Relaxed structures from a DFT study of interstitial F in amorphous In-Zn oxide (In:Zn = 2:1)

They can include metastable forms and reference structures, such as a clean host or a free molecule. Learned potentials proposed many of the starting structures, and made any amorphous part.

A periodic cell (FIn48O96Zn24, charge -1), relaxed in r2SCAN:
169
Lattice="13.0218 0 0 0 13.0218 0 0 0 13.0218" pbc="T T T"
O 3.554 4.812 0.208
In 13.005 7.568 0.281
O 2.654 1.091 0.356
O 2.19 7.673 0.408
O 5.044 2.045 0.641
O 10.894 7.997 0.596
O 2.44 10.89 0.71
Zn 12.795 4.635 0.759
Zn 9.785 6.327 0.908
Zn 3.303 9.231 0.898
O 0.355 12.828 0.925
In 6.917 2.754 1.025
Zn 7.245 8.685 1.016
O 6.43 12.301 0.986
In 3.181 2.999 1.12
O 10.834 4.339 1.11
In 5.871 5.917 1.063
O 0.943 3.201 1.258
O 5.232 9.371 1.259
In 8.432 11.725 1.258
O 10.182 0.017 1.388
O 7.78 6.856 1.536
O 11.655 10.395 1.462
O 0.377 6.241 1.892
In 2.397 12.598 1.857
O 8.567 9.755 2.043
In 2.442 6.684 2.315
In 12.081 12.159 2.382
O 6.202 4.274 2.5
In 10.566 8.882 2.476
O 4.526 6.63 2.621
O 7.36 1.67 2.798
O 3.022 4.012 2.949
O 10.418 6.499 2.903
O 2.729 8.834 2.884
Zn 9.368 0.771 3.146
In 10.46 4.236 3.146
In 5.957 12.766 3.078
O 3.839 0.112 3.202
In 4.873 8.838 3.275
O 8.102 12.226 3.329
O 1.073 11.706 3.37
O 12.424 8.642 3.631
O 1.003 1.42 3.816
In 1.245 3.479 3.846
In 12.605 6.535 3.844
In 8.478 6.824 3.847
O 5.736 10.714 3.832
In 4.672 4.828 3.851
O 6.842 8.131 3.927
O 10.321 2.322 3.981
In 1.204 9.767 4.015
O 11.167 12.877 4.019
O 12.368 4.439 4.075
O 8.639 4.743 4.068
In 7.287 3.187 4.218
In 7.896 10.19 4.195
O 1.724 6.41 4.258
Zn 12.198 1.458 4.425
O 9.612 8.742 4.356
Zn 2.371 0.095 4.632
O 5.439 3.422 5.305
O 5.887 12.943 5.335
O 4.305 8.809 5.398
O 4.766 6.135 5.463
In 11.413 8.795 5.615
O 9.037 11.335 5.659
Zn 10.928 11.88 5.676
O 8.04 1.97 5.762
O 1.546 4.104 5.811
O 11.709 6.686 5.819
In 2.796 7.293 5.805
O 12.376 10.613 5.8
In 4.912 10.956 5.847
Zn 5.001 1.562 5.944
In 6.173 7.824 5.921
O 1.319 8.79 5.863
O 2.817 11.509 5.948
Zn 7.793 12.973 5.912
O 3.095 1.243 6.095
In 10.103 2.361 6.214
O 12.273 2.406 6.18
O 8.032 6.791 6.289
O 6.824 9.844 6.264
In 12.589 4.604 6.469
Zn 9.946 6.48 6.838
O 10.689 0.353 6.852
Zn 2.174 2.71 6.91
O 10.463 4.437 6.919
In 4.895 4.898 7.133
In 1.116 10.462 7.134
O 10.112 8.727 7.247
Zn 2.826 12.883 7.448
Zn 12.679 0.986 7.45
In 8.547 10.353 7.454
Zn 7.355 2.768 7.55
O 3.078 6.233 7.619
O 5.788 1.662 7.779
O 0.908 12.494 7.822
O 7.842 12.497 7.852
O 6.744 4.605 8.028
O 5.575 7.517 7.96
O 3.69 3.502 8.077
O 5.017 11.099 8.086
O 9.148 2.285 8.181
O 0.335 5.148 8.318
O 1.201 2.201 8.528
In 7.452 6.653 8.471
O 2.462 9.46 8.608
Zn 5.919 9.472 8.621
In 9.719 0.195 8.75
O 12.707 10.277 8.849
In 6.029 12.861 8.848
In 9.703 4.155 8.934
O 9.505 6.271 8.89
O 7.746 9.117 9.011
In 2.256 4.672 9.109
In 3.637 7.614 9.071
In 10.952 9.149 9.077
O 9.795 11.016 9.139
O 3.65 0.048 9.199
O 11.765 0.825 9.262
Zn 4.863 2.427 9.307
O 12.273 7.671 9.711
In 13.016 12.214 9.796
Zn 2.406 1.423 9.909
In 3.624 10.968 9.936
In 12.733 2.516 10.139
In 0.886 8.981 10.095
In 12.691 5.713 10.247
O 4.699 9.045 10.212
O 11.269 4.055 10.3
O 3.962 5.431 10.269
F 6.716 11.498 10.324
O 1.983 7.22 10.418
O 6.116 1.234 10.53
O 8.482 3.649 10.561
O 7.304 6.808 10.568
O 9.179 0.518 10.714
O 1.077 4.053 10.743
In 8.384 10.328 10.735
O 1.626 11.026 10.681
Zn 9.36 7.03 10.807
O 3.77 2.45 10.942
O 9.951 8.85 10.945
O 0.919 0.864 11.014
Zn 7.857 1.856 11.071
Zn 7.547 5.101 11.418
Zn 6.053 8.108 11.351
Zn 4.611 4.092 11.64
O 4.431 11.777 11.746
O 11.939 11.76 11.65
In 3.139 6.455 11.992
In 4.604 0.773 12.085
O 0.016 9.268 12.12
O 11.641 2.032 12.191
In 10.116 3.64 12.214
O 9.371 5.672 12.172
In 10.448 0.217 12.291
O 12.618 5.856 12.297
O 7.06 9.531 12.252
O 9.335 11.254 12.428
In 10.976 9.894 12.5
O 6.306 4.363 12.644
O 5.025 7.111 12.607
In 0.791 11.204 12.593
O 8.595 2.278 12.929
Zn 5.643 10.841 12.931
In 0.585 1.626 12.961

A periodic cell (FIn48O96Zn24, charge -1), relaxed in HSE06:
169
Lattice="13.0218 0 0 0 13.0218 0 0 0 13.0218" pbc="T T T"
O 3.547 4.821 0.221
In 0.025 7.582 0.26
O 2.648 1.091 0.372
O 2.205 7.69 0.413
O 5.031 2.064 0.595
O 10.952 8.017 0.591
O 2.438 10.907 0.694
Zn 12.83 4.651 0.757
Zn 9.973 6.288 0.837
Zn 3.311 9.258 0.912
O 0.351 12.823 0.919
In 6.887 2.766 1.035
In 5.816 5.912 1.048
Zn 7.219 8.71 1.002
O 6.469 12.278 1.024
In 3.17 3 1.12
O 10.864 4.321 1.101
O 0.961 3.2 1.214
O 5.228 9.389 1.286
In 8.462 11.709 1.277
O 10.181 0.021 1.374
O 7.706 6.867 1.498
O 11.614 10.412 1.474
O 0.392 6.276 1.893
In 2.396 12.592 1.853
O 8.568 9.741 2.051
In 2.434 6.755 2.331
In 12.086 12.16 2.378
O 6.19 4.29 2.497
In 10.579 8.878 2.467
O 4.499 6.618 2.625
O 7.349 1.688 2.799
O 10.415 6.493 2.831
O 2.74 8.861 2.901
O 3.046 3.906 2.991
Zn 9.368 0.786 3.127
In 10.472 4.238 3.139
In 5.976 12.729 3.09
O 3.852 0.06 3.186
In 4.892 8.834 3.292
O 1.064 11.688 3.349
O 8.121 12.221 3.342
In 8.422 6.807 3.59
O 12.422 8.629 3.638
O 0.999 1.425 3.825
In 4.661 4.817 3.845
In 1.253 3.469 3.879
In 12.63 6.533 3.854
O 5.773 10.69 3.859
O 10.313 2.339 3.979
O 12.38 4.447 4.038
O 8.631 4.769 4.013
O 6.845 8.099 3.956
In 1.189 9.768 4.019
O 11.179 12.878 4.008
In 7.298 3.199 4.211
In 7.913 10.172 4.209
O 1.741 6.421 4.262
O 9.598 8.7 4.322
Zn 12.19 1.463 4.429
Zn 2.408 0.099 4.626
O 5.455 3.42 5.291
O 5.891 12.93 5.327
O 4.342 8.788 5.401
O 4.756 6.114 5.462
In 11.358 8.774 5.601
O 9.04 11.302 5.673
Zn 10.927 11.88 5.67
O 8.049 1.986 5.754
O 1.506 4.107 5.826
O 11.687 6.675 5.798
In 2.82 7.305 5.801
O 12.35 10.568 5.81
Zn 5 1.555 5.931
O 1.365 8.812 5.852
In 4.932 10.94 5.861
O 2.849 11.505 5.949
Zn 7.793 12.966 5.917
In 6.204 7.802 5.951
O 3.09 1.253 6.097
In 10.1 2.359 6.222
O 12.252 2.414 6.18
O 6.83 9.827 6.286
In 12.569 4.61 6.489
O 7.963 6.746 6.452
Zn 9.893 6.47 6.845
O 10.68 0.355 6.853
Zn 2.155 2.71 6.921
O 10.462 4.429 6.932
In 4.861 4.881 7.114
In 1.104 10.45 7.131
O 10.109 8.719 7.263
Zn 2.819 12.873 7.438
Zn 12.668 0.988 7.459
Zn 7.345 2.748 7.546
In 8.546 10.353 7.478
O 3.079 6.261 7.619
O 5.774 1.64 7.77
O 0.895 12.468 7.804
O 7.851 12.508 7.857
O 5.56 7.53 7.99
O 3.649 3.52 8.079
O 6.648 4.543 8.083
O 5.036 11.117 8.1
O 9.144 2.289 8.18
O 0.335 5.176 8.317
O 1.159 2.169 8.515
In 7.392 6.554 8.511
O 2.45 9.475 8.606
Zn 5.923 9.469 8.626
In 9.722 0.193 8.756
In 9.716 4.136 8.95
O 9.477 6.229 8.912
O 12.709 10.267 8.857
In 6.04 12.865 8.855
In 2.252 4.718 9.114
In 3.627 7.652 9.059
O 7.745 9.184 9.057
In 10.957 9.151 9.079
O 9.814 11.024 9.136
O 3.629 0.041 9.197
O 11.765 0.808 9.272
Zn 4.866 2.448 9.284
O 12.276 7.673 9.734
In 13.018 12.207 9.781
Zn 2.39 1.424 9.893
In 3.625 10.984 9.937
In 12.734 2.501 10.143
In 0.886 8.986 10.096
In 12.671 5.703 10.244
O 4.684 9.07 10.211
O 11.279 4.035 10.303
O 3.936 5.429 10.287
O 2.014 7.263 10.431
F 6.773 11.582 10.369
O 6.113 1.257 10.514
O 8.499 3.645 10.573
O 7.296 6.798 10.582
O 9.208 0.536 10.723
O 1.062 4.055 10.709
In 8.397 10.343 10.746
O 1.627 11.037 10.669
Zn 9.345 7.04 10.784
O 3.761 2.448 10.916
O 9.963 8.86 10.947
O 0.911 0.866 11.018
Zn 7.86 1.85 11.085
Zn 6.046 8.123 11.342
Zn 7.575 5.095 11.457
O 11.953 11.756 11.644
Zn 4.587 4.089 11.65
O 4.437 11.806 11.739
In 4.587 0.797 12.049
In 3.15 6.469 11.996
O 0.036 9.29 12.126
O 11.638 2.016 12.198
In 10.112 3.61 12.215
O 9.409 5.665 12.155
O 7.051 9.548 12.243
In 10.469 0.193 12.285
O 12.645 5.874 12.293
O 9.353 11.242 12.439
In 10.997 9.897 12.495
O 6.29 4.378 12.647
O 5.013 7.135 12.609
In 0.808 11.225 12.57
O 8.562 2.318 12.947
Zn 5.66 10.873 12.928
In 0.584 1.615 12.962
